Relaxed crystal structures

CuCdAlS3 (Cm), relaxed in r2SCANh:
{"group": "Cm", "cell": {"a": 12.814, "b": 3.834, "c": 5.527, "beta": 115.36}, "sites": [["Cu", "2a", 0, 0, 0], ["Cd", "2a", 0.3312, 0, 0.3171], ["Al", "2a", 0.6575, 0, 0.633], ["S", "2a", 0.1507, 0, 0.864], ["S", "2a", 0.5083, 0, 0.2339], ["S", "2a", 0.8276, 0, 0.6098]]}

TlCu6Cd6Al5S18 (Cm), relaxed in r2SCANh:
{"group": "Cm", "cell": {"a": 12.916, "b": 11.613, "c": 11.09, "beta": 115.28}, "sites": [["Cu", "2a", 0, 0, 0], ["Cu", "2a", 0.0083, 0, 0.5024], ["Cu", "4b", -0.0027, 0.3318, -0.0075], ["Cu", "4b", -0.0031, 0.3303, 0.5021], ["Cd", "2a", 0.3253, 0, 0.1572], ["Cd", "2a", 0.3339, 0, 0.6593], ["Cd", "4b", 0.3358, 0.3301, 0.1537], ["Cd", "4b", 0.3315, 0.3334, 0.6604], ["Tl", "2a", 0.658, 0, 0.3102], ["Al", "2a", 0.6579, 0, 0.8152], ["Al", "4b", 0.6596, 0.3356, 0.3168], ["Al", "4b", 0.6565, 0.3337, 0.8153], ["S", "2a", 0.1558, 0, 0.4322], ["S", "2a", 0.1486, 0, 0.929], ["S", "4b", 0.1497, 0.3174, 0.4418], ["S", "4b", 0.1518, 0.3333, 0.9307], ["S", "2a", 0.4895, 0, 0.0926], ["S", "2a", 0.5094, 0, 0.6159], ["S", "4b", 0.5133, 0.3321, 0.1152], ["S", "4b", 0.5068, 0.3357, 0.618], ["S", "2a", 0.8482, 0, 0.3008], ["S", "2a", 0.8273, 0, 0.805], ["S", "4b", 0.8284, 0.3321, 0.3033], ["S", "4b", 0.8248, 0.3337, 0.8015]]}

Cu6Cd5PtAl6S18 (Cm), relaxed in r2SCANh:
{"group": "Cm", "cell": {"a": 12.776, "b": 11.316, "c": 11.162, "beta": 115.17}, "sites": [["Cu", "2a", 0, 0, 0], ["Cu", "2a", -0.0125, 0, 0.4969], ["Cu", "4b", -0.0082, 0.3294, -0.0088], ["Cu", "4b", -0.0082, 0.3312, 0.4975], ["Pt", "2a", 0.3848, 0, 0.2098], ["Cd", "2a", 0.3286, 0, 0.655], ["Cd", "4b", 0.3268, 0.326, 0.1614], ["Cd", "4b", 0.3264, 0.3348, 0.6569], ["Al", "2a", 0.6462, 0, 0.3134], ["Al", "2a", 0.6559, 0, 0.819], ["Al", "4b", 0.6537, 0.3383, 0.3159], ["Al", "4b", 0.6523, 0.3391, 0.8183], ["S", "2a", 0.1431, 0, 0.4342], ["S", "2a", 0.1494, 0, 0.9356], ["S", "4b", 0.1491, 0.3301, 0.431], ["S", "4b", 0.1484, 0.3321, 0.9339], ["S", "2a", 0.5037, 0, 0.1088], ["S", "2a", 0.5091, 0, 0.6195], ["S", "4b", 0.5043, 0.3325, 0.1187], ["S", "4b", 0.5046, 0.3327, 0.6176], ["S", "2a", 0.8197, 0, 0.3018], ["S", "2a", 0.8259, 0, 0.8073], ["S", "4b", 0.8273, 0.3487, 0.3061], ["S", "4b", 0.8214, 0.3338, 0.8011]]}

Cu6Cd5ZnAl6S18 (Cm), no spin, relaxed in r2SCANh:
{"group": "Cm", "cell": {"a": 12.762, "b": 11.471, "c": 10.984, "beta": 115.36}, "sites": [["Cu", "2a", 0, 0, 0], ["Cu", "2a", -0.0065, 0, 0.4986], ["Cu", "4b", -0.0063, 0.3373, 0.003], ["Cu", "4b", -0.0055, 0.3326, 0.4967], ["Zn", "2a", 0.3258, 0, 0.1627], ["Cd", "2a", 0.3278, 0, 0.659], ["Cd", "4b", 0.328, 0.3318, 0.1592], ["Cd", "4b", 0.3273, 0.3334, 0.6592], ["Al", "2a", 0.6489, 0, 0.3154], ["Al", "2a", 0.6537, 0, 0.8173], ["Al", "4b", 0.655, 0.3354, 0.3148], ["Al", "4b", 0.6543, 0.3336, 0.8206], ["S", "2a", 0.1461, 0, 0.4321], ["S", "2a", 0.1574, 0, 0.9449], ["S", "4b", 0.1481, 0.3311, 0.4315], ["S", "4b", 0.1449, 0.3345, 0.9338], ["S", "2a", 0.4905, 0, 0.1217], ["S", "2a", 0.5049, 0, 0.6157], ["S", "4b", 0.5044, 0.3333, 0.116], ["S", "4b", 0.5052, 0.3335, 0.6185], ["S", "2a", 0.8193, 0, 0.3022], ["S", "2a", 0.8248, 0, 0.8066], ["S", "4b", 0.8238, 0.3421, 0.2967], ["S", "4b", 0.8233, 0.3332, 0.8055]]}

Cu6Cd6Al6GeS17 (Cm), relaxed in r2SCANh:
{"group": "Cm", "cell": {"a": 12.972, "b": 11.285, "c": 11.273, "beta": 115.54}, "sites": [["Cu", "2a", 0, 0, 0], ["Cu", "2a", -0.0056, 0, 0.5033], ["Cu", "4b", -0.0049, 0.3326, -0.0053], ["Cu", "4b", -0.0082, 0.3245, 0.4717], ["Cd", "2a", 0.3262, 0, 0.1445], ["Cd", "2a", 0.338, 0, 0.663], ["Cd", "4b", 0.3287, 0.3364, 0.1538], ["Cd", "4b", 0.3265, 0.3321, 0.6598], ["Al", "2a", 0.6548, 0, 0.3121], ["Al", "2a", 0.6583, 0, 0.8166], ["Al", "4b", 0.6534, 0.3377, 0.3131], ["Al", "4b", 0.6536, 0.3294, 0.8158], ["S", "2a", 0.1421, 0, 0.43], ["S", "2a", 0.1432, 0, 0.9249], ["S", "4b", 0.1527, 0.3315, 0.4294], ["S", "4b", 0.1482, 0.3336, 0.9356], ["S", "2a", 0.5065, 0, 0.1163], ["Ge", "2a", 0.5021, 0, 0.5986], ["S", "4b", 0.5053, 0.3328, 0.1171], ["S", "4b", 0.5034, 0.3228, 0.6158], ["S", "2a", 0.825, 0, 0.3057], ["S", "2a", 0.8318, 0, 0.8098], ["S", "4b", 0.8182, 0.3353, 0.292], ["S", "4b", 0.8211, 0.3331, 0.8067]]}

Cu6Cd5PdAl6S18 (Cm), relaxed in r2SCANh:
{"group": "Cm", "cell": {"a": 12.809, "b": 11.315, "c": 11.158, "beta": 115.46}, "sites": [["Cu", "2a", 0, 0, 0], ["Cu", "2a", -0.0109, 0, 0.4988], ["Cu", "4b", -0.0081, 0.3326, -0.005], ["Cu", "4b", -0.0128, 0.3316, 0.4972], ["Pd", "2a", 0.3665, 0, 0.1998], ["Cd", "2a", 0.3277, 0, 0.6563], ["Cd", "4b", 0.326, 0.3257, 0.1605], ["Cd", "4b", 0.3243, 0.3346, 0.6561], ["Al", "2a", 0.6492, 0, 0.3122], ["Al", "2a", 0.6557, 0, 0.8196], ["Al", "4b", 0.6518, 0.3363, 0.3165], ["Al", "4b", 0.6524, 0.3386, 0.8191], ["S", "2a", 0.1429, 0, 0.4343], ["S", "2a", 0.1505, 0, 0.9374], ["S", "4b", 0.1455, 0.3324, 0.4304], ["S", "4b", 0.147, 0.3322, 0.9335], ["S", "2a", 0.5018, 0, 0.1127], ["S", "2a", 0.5074, 0, 0.6198], ["S", "4b", 0.5028, 0.3326, 0.1179], ["S", "4b", 0.5033, 0.3328, 0.618], ["S", "2a", 0.8216, 0, 0.3023], ["S", "2a", 0.825, 0, 0.807], ["S", "4b", 0.8235, 0.3457, 0.3063], ["S", "4b", 0.821, 0.3333, 0.802]]}

Cu8Cd7PdAl8S24 (Cm), relaxed in r2SCANh:
{"group": "Cm", "cell": {"a": 11.14, "b": 15.136, "c": 12.807, "beta": 115.43}, "sites": [["Cu", "2a", 0, 0, 0], ["Cu", "2a", 0.5029, 0, 0.9876], ["Cu", "4b", 0.001, 0.2489, 0.9941], ["Cu", "4b", 0.996, 0.1241, 0.487], ["Cu", "4b", 0.5025, 0.1275, 0.4835], ["Pd", "2a", 0.2016, 0, 0.3607], ["Cd", "2a", 0.6613, 0, 0.3244], ["Cd", "4b", 0.1602, 0.2405, 0.3207], ["Cd", "4b", 0.1617, 0.1244, 0.8248], ["Cd", "4b", 0.6589, 0.1243, 0.823], ["Al", "2a", 0.3165, 0, 0.6452], ["Al", "2a", 0.8206, 0, 0.6531], ["Al", "4b", 0.3199, 0.2495, 0.6511], ["Al", "4b", 0.3203, 0.1226, 0.1483], ["Al", "4b", 0.8188, 0.1215, 0.1489], ["S", "2a", 0.4385, 0, 0.1402], ["S", "2a", 0.9384, 0, 0.1508], ["S", "4b", 0.4334, 0.2506, 0.1444], ["S", "4b", 0.4347, 0.1254, 0.6406], ["S", "4b", 0.9354, 0.1249, 0.6436], ["S", "2a", 0.1157, 0, 0.4983], ["S", "2a", 0.6224, 0, 0.5034], ["S", "4b", 0.121, 0.2477, 0.5001], ["S", "4b", 0.1202, 0.1239, 0.0017], ["S", "4b", 0.6192, 0.1264, 0.0002], ["S", "2a", 0.3083, 0, 0.8176], ["S", "2a", 0.809, 0, 0.8226], ["S", "4b", 0.3074, 0.2504, 0.8204], ["S", "4b", 0.3108, 0.1148, 0.3207], ["S", "4b", 0.8013, 0.1291, 0.318]]}

Cu8Cd7PdAl8S24 (P1), relaxed in r2SCANh:
{"group": "P1", "cell": {"a": 8.592, "b": 15.257, "c": 11.099, "alpha": 89.99, "beta": 70.72, "gamma": 48.26}, "sites": [["Cu", "1a", 0, 0.742, 0.5], ["Cu", "1a", 0.003, 0.5015, 0.5006], ["Cu", "1a", -0.003, 0.2499, 0.4952], ["Cu", "1a", 0.0024, 0.9962, 0.4983], ["Cu", "1a", 0.9943, 0.7502, 0.0002], ["Cu", "1a", -0.0068, 0.4994, 0.0011], ["Cu", "1a", 0.0054, 0.2451, -0.0051], ["Cu", "1a", 0.0229, -0.011, -0.0132], ["Pd", "1a", 0.6383, 0.7576, 0.8314], ["Cd", "1a", 0.6663, 0.5037, 0.823], ["Cd", "1a", 0.6664, 0.2475, 0.8237], ["Cd", "1a", 0.668, 0.9915, 0.8236], ["Cd", "1a", 0.6662, 0.7473, 0.322], ["Cd", "1a", 0.6664, 0.4974, 0.3233], ["Cd", "1a", 0.6686, 0.2466, 0.3232], ["Cd", "1a", 0.6649, -0.0014, 0.3219], ["Al", "1a", 0.3253, -0.0011, 0.1516], ["Al", "1a", 0.3242, 0.7517, 0.1534], ["Al", "1a", 0.3244, 0.5012, 0.1543], ["Al", "1a", 0.3239, 0.2509, 0.1537], ["Al", "1a", 0.3193, 0.0024, 0.6525], ["Al", "1a", 0.3198, 0.7527, 0.6533], ["Al", "1a", 0.3062, 0.5078, 0.6607], ["Al", "1a", 0.3197, 0.2524, 0.6548], ["S", "1a", 0.3114, 0.8808, 0.7696], ["S", "1a", 0.3053, 0.634, 0.7779], ["S", "1a", 0.3045, 0.3825, 0.7786], ["S", "1a", 0.3087, 0.1311, 0.7754], ["S", "1a", 0.3049, 0.883, 0.2778], ["S", "1a", 0.3054, 0.6329, 0.2781], ["S", "1a", 0.3065, 0.3829, 0.2779], ["S", "1a", 0.3051, 0.1323, 0.2755], ["S", "1a", 0.6676, 0.8652, 0.9689], ["S", "1a", 0.6665, 0.6289, 0.9702], ["S", "1a", 0.664, 0.3758, 0.97], ["S", "1a", 0.6668, 0.1206, 0.9706], ["S", "1a", 0.662, 0.8745, 0.4697], ["S", "1a", 0.6636, 0.6235, 0.471], ["S", "1a", 0.6485, 0.3793, 0.4755], ["S", "1a", 0.6618, 0.124, 0.472], ["S", "1a", -0.008, 0.6255, 0.623], ["S", "1a", 0.0232, 0.3646, 0.6029], ["S", "1a", 0.02, 0.1162, 0.6028], ["S", "1a", 0.0222, 0.8622, 0.6024], ["S", "1a", 0.0269, 0.6124, 0.1039], ["S", "1a", 0.0246, 0.3628, 0.1039], ["S", "1a", 0.0244, 0.1129, 0.103], ["S", "1a", 0.0248, 0.8637, 0.1032]]}

Cu6Cd6Al5SnS18 (Pm), no spin, relaxed in r2SCANh:
{"group": "Pm", "cell": {"a": 12.884, "b": 11.745, "c": 11.033, "beta": 115.75}, "sites": [["Cu", "1a", 0, 0, 0.995], ["Cu", "1b", 0.4993, 0.5, 0.9912], ["Cu", "1a", 0.0039, 0, 0.493], ["Cu", "1b", 0.5056, 0.5, 0.4999], ["Cu", "2c", 0.5057, 0.1605, 0.0065], ["Cu", "2c", 0.9993, 0.3325, 0.9929], ["Cu", "2c", 0.4927, 0.1713, 0.5012], ["Cu", "2c", 0.995, 0.3309, 0.4999], ["Cd", "1a", 0.3418, 0, 0.1588], ["Cd", "1b", 0.8245, 0.5, 0.1547], ["Cd", "1a", 0.3376, 0, 0.6605], ["Cd", "1b", 0.8263, 0.5, 0.6533], ["Cd", "2c", 0.8311, 0.1696, 0.147], ["Cd", "2c", 0.3363, 0.3272, 0.1494], ["Cd", "2c", 0.8266, 0.1693, 0.6506], ["Cd", "2c", 0.3337, 0.3299, 0.669], ["Sn", "1a", 0.6882, 0, 0.3696], ["Sn", "1b", 0.1599, 0.5, 0.3142], ["Al", "1a", 0.6594, 0, 0.8099], ["Al", "1b", 0.1534, 0.5, 0.8113], ["Al", "2c", 0.6567, 0.3411, 0.3099], ["Al", "2c", 0.1586, 0.1621, 0.3094], ["Al", "2c", 0.6562, 0.3332, 0.8118], ["Al", "2c", 0.1563, 0.1641, 0.8127], ["S", "1a", 0.1579, 0, 0.4295], ["S", "1b", 0.6501, 0.5, 0.4238], ["S", "1a", 0.1534, 0, 0.931], ["S", "1b", 0.6499, 0.5, 0.9252], ["S", "2c", 0.6414, 0.2093, 0.4421], ["S", "2c", 0.1497, 0.3239, 0.4347], ["S", "2c", 0.1503, 0.3329, 0.9256], ["S", "2c", 0.6488, 0.166, 0.9225], ["S", "1a", 0.5218, 0, 0.1286], ["S", "1b", 0.9987, 0.5, 0.0991], ["S", "1a", 0.5087, 0, 0.6087], ["S", "1b", 0.004, 0.5, 0.6103], ["S", "2c", 0.5099, 0.3346, 0.1053], ["S", "2c", 0.0105, 0.1678, 0.1087], ["S", "2c", 0.5017, 0.3379, 0.6155], ["S", "2c", 0.0066, 0.1637, 0.6118], ["S", "1a", 0.8467, 0, 0.2861], ["S", "1b", 0.3388, 0.5, 0.2956], ["S", "1a", 0.8279, 0, 0.7967], ["S", "1b", 0.3221, 0.5, 0.7998], ["S", "2c", 0.8268, 0.3324, 0.2967], ["S", "2c", 0.3272, 0.1678, 0.2978], ["S", "2c", 0.8259, 0.3347, 0.8009], ["S", "2c", 0.3284, 0.1626, 0.8067]]}

Cu6Cd6Al5GeS18 (Pm), relaxed in HSEsol:
{"group": "Pm", "cell": {"a": 10.914, "b": 11.639, "c": 12.71, "beta": 115.32}, "sites": [["Cu", "1a", 0, 0, 0], ["Cu", "1a", 0.4953, 0, 0.9992], ["Cu", "1b", 0.0007, 0.5, 0.5024], ["Cu", "1b", 0.503, 0.5, 0.505], ["Cu", "2c", 0.496, 0.3289, 0.0015], ["Cu", "2c", 0.4984, 0.1652, 0.5016], ["Cu", "2c", 0.9953, 0.1685, 0.4984], ["Cu", "2c", 0.9968, 0.3355, 0.9977], ["Cd", "1a", 0.3429, 0, 0.6762], ["Cd", "1a", 0.8419, 0, 0.6707], ["Cd", "1b", 0.3401, 0.5, 0.1656], ["Cd", "1b", 0.8408, 0.5, 0.1647], ["Cd", "2c", 0.3321, 0.166, 0.1686], ["Cd", "2c", 0.3403, 0.3278, 0.668], ["Cd", "2c", 0.8389, 0.3372, 0.6732], ["Cd", "2c", 0.8422, 0.1712, 0.1657], ["Al", "1a", 0.1818, 0, 0.3463], ["Al", "1b", 0.1866, 0.5, 0.841], ["Al", "2c", 0.1811, 0.167, 0.8422], ["Al", "2c", 0.1834, 0.3348, 0.3428], ["Al", "2c", 0.6829, 0.1591, 0.8412], ["Al", "2c", 0.6861, 0.3359, 0.343], ["Ge", "1a", 0.6827, 0, 0.3397], ["Ge", "1b", 0.6512, 0.5, 0.848], ["S", "1a", 0.0666, 0, 0.8485], ["S", "1a", 0.1932, 0, 0.1756], ["S", "1a", 0.3828, 0, 0.4963], ["S", "1a", 0.57, 0, 0.8529], ["S", "1a", 0.6966, 0, 0.171], ["S", "1a", 0.8828, 0, 0.4882], ["S", "1b", 0.0667, 0.5, 0.3491], ["S", "1b", 0.2019, 0.5, 0.6712], ["S", "1b", 0.3883, 0.5, 0.9917], ["S", "1b", 0.5668, 0.5, 0.3484], ["S", "1b", 0.6961, 0.5, 0.6762], ["S", "1b", 0.8818, 0.5, 0.989], ["S", "2c", 0.0664, 0.1679, 0.3486], ["S", "2c", 0.0698, 0.3348, 0.8489], ["S", "2c", 0.1899, 0.1636, 0.6699], ["S", "2c", 0.1953, 0.3352, 0.1718], ["S", "2c", 0.3795, 0.1638, 0.996], ["S", "2c", 0.3854, 0.3328, 0.4913], ["S", "2c", 0.5504, 0.2965, 0.8483], ["S", "2c", 0.5674, 0.1628, 0.3489], ["S", "2c", 0.696, 0.3333, 0.1719], ["S", "2c", 0.6991, 0.1654, 0.6708], ["S", "2c", 0.8837, 0.3341, 0.4951], ["S", "2c", 0.8864, 0.1661, 0.9912]]}

Cu6Cd6Al5GeS18 (Pm), relaxed in r2SCANh:
{"group": "Pm", "cell": {"a": 10.999, "b": 11.698, "c": 12.796, "beta": 115.35}, "sites": [["Cu", "1a", 0, 0, 0], ["Cu", "1a", 0.4957, 0, 0.999], ["Cu", "1b", 0.0008, 0.5, 0.5026], ["Cu", "1b", 0.5028, 0.5, 0.5051], ["Cu", "2c", 0.4957, 0.3286, 0.0014], ["Cu", "2c", 0.4983, 0.1657, 0.5012], ["Cu", "2c", 0.9957, 0.1681, 0.4993], ["Cu", "2c", 0.9966, 0.3356, 0.9977], ["Cd", "1a", 0.3434, 0, 0.6761], ["Cd", "1a", 0.842, 0, 0.6706], ["Cd", "1b", 0.3403, 0.5, 0.1653], ["Cd", "1b", 0.8406, 0.5, 0.1642], ["Cd", "2c", 0.3325, 0.1661, 0.1687], ["Cd", "2c", 0.3412, 0.3281, 0.6684], ["Cd", "2c", 0.8396, 0.337, 0.6729], ["Cd", "2c", 0.8428, 0.1713, 0.1654], ["Al", "1a", 0.1821, 0, 0.3462], ["Al", "1b", 0.187, 0.5, 0.8412], ["Al", "2c", 0.1813, 0.1669, 0.8424], ["Al", "2c", 0.1835, 0.3348, 0.3428], ["Al", "2c", 0.6831, 0.1593, 0.8413], ["Al", "2c", 0.6863, 0.336, 0.3429], ["Ge", "1a", 0.6833, 0, 0.3398], ["Ge", "1b", 0.6526, 0.5, 0.8472], ["S", "1a", 0.0675, 0, 0.849], ["S", "1a", 0.1927, 0, 0.1759], ["S", "1a", 0.3827, 0, 0.4955], ["S", "1a", 0.5715, 0, 0.8533], ["S", "1a", 0.6959, 0, 0.1708], ["S", "1a", 0.8836, 0, 0.4877], ["S", "1b", 0.0678, 0.5, 0.3495], ["S", "1b", 0.2013, 0.5, 0.6717], ["S", "1b", 0.3881, 0.5, 0.9909], ["S", "1b", 0.5681, 0.5, 0.3487], ["S", "1b", 0.6958, 0.5, 0.6751], ["S", "1b", 0.8823, 0.5, 0.9884], ["S", "2c", 0.0676, 0.1678, 0.3493], ["S", "2c", 0.0712, 0.3348, 0.8495], ["S", "2c", 0.1897, 0.1637, 0.6707], ["S", "2c", 0.1946, 0.3352, 0.1722], ["S", "2c", 0.379, 0.1635, 0.9954], ["S", "2c", 0.3849, 0.333, 0.4906], ["S", "2c", 0.5514, 0.2961, 0.8492], ["S", "2c", 0.5684, 0.1636, 0.3499], ["S", "2c", 0.6954, 0.3331, 0.1722], ["S", "2c", 0.6984, 0.1655, 0.6712], ["S", "2c", 0.8837, 0.334, 0.494], ["S", "2c", 0.8863, 0.1661, 0.9903]]}

Cu6Cd6Al5GeS18 (P1), relaxed in r2SCANh:
{"group": "P1", "cell": {"a": 12.787, "b": 11.716, "c": 10.971, "alpha": 89.9, "beta": 115.34, "gamma": 90.07}, "sites": [["Cu", "1a", 0, 0, 0], ["Cu", "1a", 0.5006, 0.4983, -0.0014], ["Cu", "1a", 0.9994, -0.0019, 0.4985], ["Cu", "1a", 0.5025, 0.4999, 0.5051], ["Cu", "1a", 0.5071, 0.1611, 0.0107], ["Cu", "1a", 0.5045, 0.835, 0.0035], ["Cu", "1a", 0.0037, 0.3304, 0.005], ["Cu", "1a", 0.0048, 0.6667, 0.0063], ["Cu", "1a", 0.4979, 0.1724, 0.5031], ["Cu", "1a", 0.5003, 0.8288, 0.5045], ["Cu", "1a", 0.0015, 0.3332, 0.5035], ["Cu", "1a", 0.0022, 0.6656, 0.5024], ["Cd", "1a", 0.3374, -0.0019, 0.1604], ["Cd", "1a", 0.8366, 0.5013, 0.1551], ["Cd", "1a", 0.3372, 0.0002, 0.6608], ["Cd", "1a", 0.8324, 0.5004, 0.6644], ["Cd", "1a", 0.8293, 0.159, 0.1616], ["Cd", "1a", 0.8327, 0.8347, 0.1598], ["Cd", "1a", 0.3318, 0.3326, 0.1617], ["Cd", "1a", 0.3359, 0.6674, 0.1614], ["Cd", "1a", 0.8352, 0.1712, 0.6601], ["Cd", "1a", 0.8332, 0.8278, 0.6591], ["Cd", "1a", 0.3291, 0.3309, 0.6629], ["Cd", "1a", 0.3306, 0.6663, 0.664], ["Ge", "1a", 0.6593, 0.9926, 0.3536], ["Ge", "1a", 0.6604, 0.3437, 0.3194], ["Al", "1a", 0.162, 0.4994, 0.3198], ["Al", "1a", 0.6608, 0.6601, 0.3107], ["Al", "1a", 0.661, -0.0007, 0.8138], ["Al", "1a", 0.1574, 0.4994, 0.8189], ["Al", "1a", 0.1583, 0.1645, 0.317], ["Al", "1a", 0.1599, 0.8329, 0.3175], ["Al", "1a", 0.6592, 0.3324, 0.8189], ["Al", "1a", 0.6594, 0.6661, 0.819], ["Al", "1a", 0.1607, 0.164, 0.8185], ["Al", "1a", 0.1598, 0.8333, 0.8177], ["S", "1a", 0.1543, -0.0011, 0.4336], ["S", "1a", 0.6509, 0.5029, 0.4306], ["S", "1a", 0.1533, -0.0011, 0.9334], ["S", "1a", 0.6531, 0.4986, 0.9332], ["S", "1a", 0.651, 0.2038, 0.4439], ["S", "1a", 0.6518, 0.7943, 0.4452], ["S", "1a", 0.1515, 0.332, 0.4314], ["S", "1a", 0.1534, 0.6656, 0.4322], ["S", "1a", 0.1532, 0.331, 0.9324], ["S", "1a", 0.1537, 0.6664, 0.9328], ["S", "1a", 0.6526, 0.1643, 0.9305], ["S", "1a", 0.653, 0.8343, 0.9296], ["S", "1a", 0.5177, 0.9958, 0.1258], ["S", "1a", 0.015, 0.4981, 0.1175], ["S", "1a", 0.5121, 0.0006, 0.6115], ["S", "1a", 0.0079, 0.4994, 0.6173], ["S", "1a", 0.5121, 0.3336, 0.1165], ["S", "1a", 0.5096, 0.6645, 0.1112], ["S", "1a", 0.0072, 0.1649, 0.1175], ["S", "1a", 0.0106, 0.8336, 0.1167], ["S", "1a", 0.5064, 0.3361, 0.6213], ["S", "1a", 0.5072, 0.6634, 0.6209], ["S", "1a", 0.0121, 0.165, 0.6165], ["S", "1a", 0.0109, 0.832, 0.6167], ["S", "1a", 0.8276, 0.9959, 0.306], ["S", "1a", 0.3317, 0.4997, 0.3055], ["S", "1a", 0.8301, -0.0003, 0.7987], ["S", "1a", 0.3269, 0.498, 0.8057], ["S", "1a", 0.8292, 0.3349, 0.3032], ["S", "1a", 0.832, 0.6636, 0.3012], ["S", "1a", 0.3283, 0.1651, 0.3034], ["S", "1a", 0.33, 0.8326, 0.3053], ["S", "1a", 0.8304, 0.334, 0.8093], ["S", "1a", 0.8311, 0.6648, 0.8109], ["S", "1a", 0.3331, 0.1641, 0.8106], ["S", "1a", 0.3305, 0.8347, 0.806]]}

Cu6Cd6Al5GeS18 (P1), relaxed in r2SCANh:
{"group": "P1", "cell": {"a": 12.768, "b": 11.534, "c": 11.121, "alpha": 89.97, "beta": 114.82, "gamma": 90.03}, "sites": [["Cu", "1a", 0.995, 0, 0.998], ["Cu", "1a", 0.4929, 0.5, 0.0012], ["Cu", "1a", -0.0064, -0.0004, 0.4944], ["Cu", "1a", 0.4942, 0.4997, 0.4964], ["Cu", "1a", 0.4819, 0.1614, 0.9984], ["Cu", "1a", 0.4808, 0.8377, 0.9981], ["Cu", "1a", -0.0023, 0.3334, -0.0012], ["Cu", "1a", -0.0027, 0.6666, -0.0003], ["Cu", "1a", 0.4988, 0.172, 0.5096], ["Cu", "1a", 0.498, 0.8288, 0.5096], ["Cu", "1a", -0.0093, 0.3386, 0.4916], ["Cu", "1a", -0.0084, 0.6618, 0.4907], ["Ge", "1a", 0.2977, 0.0002, 0.1563], ["Cd", "1a", 0.8263, 0.5028, 0.1511], ["Cd", "1a", 0.3276, 0.0002, 0.6552], ["Cd", "1a", 0.8264, 0.5002, 0.6648], ["Cd", "1a", 0.8286, 0.1617, 0.1507], ["Cd", "1a", 0.8295, 0.8343, 0.1544], ["Cd", "1a", 0.3203, 0.3291, 0.155], ["Cd", "1a", 0.3236, 0.6728, 0.1538], ["Cd", "1a", 0.8313, 0.1681, 0.6637], ["Cd", "1a", 0.8288, 0.8314, 0.6602], ["Cd", "1a", 0.321, 0.3362, 0.6541], ["Cd", "1a", 0.3229, 0.6639, 0.6555], ["Cd", "1a", 0.6439, 0.9943, 0.313], ["Ge", "1a", 0.6536, 0.3344, 0.3174], ["Al", "1a", 0.1545, 0.5008, 0.313], ["Al", "1a", 0.6532, 0.666, 0.3148], ["Al", "1a", 0.6512, -0.0006, 0.8177], ["Al", "1a", 0.151, 0.5005, 0.8147], ["Al", "1a", 0.1565, 0.1668, 0.3173], ["Al", "1a", 0.157, 0.8333, 0.3168], ["Al", "1a", 0.6507, 0.3325, 0.8194], ["Al", "1a", 0.6508, 0.6678, 0.8193], ["Al", "1a", 0.1457, 0.1652, 0.8012], ["Al", "1a", 0.1451, 0.834, 0.8002], ["S", "1a", 0.1495, 0.0002, 0.4307], ["S", "1a", 0.6466, 0.4979, 0.4312], ["S", "1a", 0.1209, -0.0003, 0.8939], ["S", "1a", 0.6446, 0.4996, 0.9334], ["S", "1a", 0.6479, 0.1852, 0.4426], ["S", "1a", 0.6483, 0.8127, 0.4449], ["S", "1a", 0.1444, 0.3353, 0.4275], ["S", "1a", 0.1465, 0.6651, 0.4285], ["S", "1a", 0.1459, 0.3309, 0.9261], ["S", "1a", 0.1453, 0.6691, 0.926], ["S", "1a", 0.641, 0.1653, 0.9335], ["S", "1a", 0.6413, 0.8346, 0.9337], ["S", "1a", 0.4641, 0, 0.1081], ["S", "1a", 0.0065, 0.4994, 0.1153], ["S", "1a", 0.5073, 0.0007, 0.617], ["S", "1a", 0.0016, 0.5003, 0.6164], ["S", "1a", 0.5054, 0.332, 0.1182], ["S", "1a", 0.5041, 0.6674, 0.1166], ["S", "1a", 0.011, 0.1672, 0.1167], ["S", "1a", 0.011, 0.8332, 0.1169], ["S", "1a", 0.5031, 0.3382, 0.6219], ["S", "1a", 0.5038, 0.6615, 0.6212], ["S", "1a", -0.0014, 0.1707, 0.6031], ["S", "1a", -0.0018, 0.8289, 0.6027], ["S", "1a", 0.8315, 1.0002, 0.2968], ["S", "1a", 0.3245, 0.5008, 0.299], ["S", "1a", 0.821, -0.0003, 0.8041], ["S", "1a", 0.3229, 0.4994, 0.8061], ["S", "1a", 0.8208, 0.3338, 0.2979], ["S", "1a", 0.8219, 0.665, 0.2976], ["S", "1a", 0.3323, 0.1684, 0.315], ["S", "1a", 0.3326, 0.833, 0.3141], ["S", "1a", 0.8225, 0.3329, 0.8094], ["S", "1a", 0.8228, 0.6669, 0.8097], ["S", "1a", 0.3195, 0.1683, 0.7968], ["S", "1a", 0.3188, 0.8324, 0.7954]]}
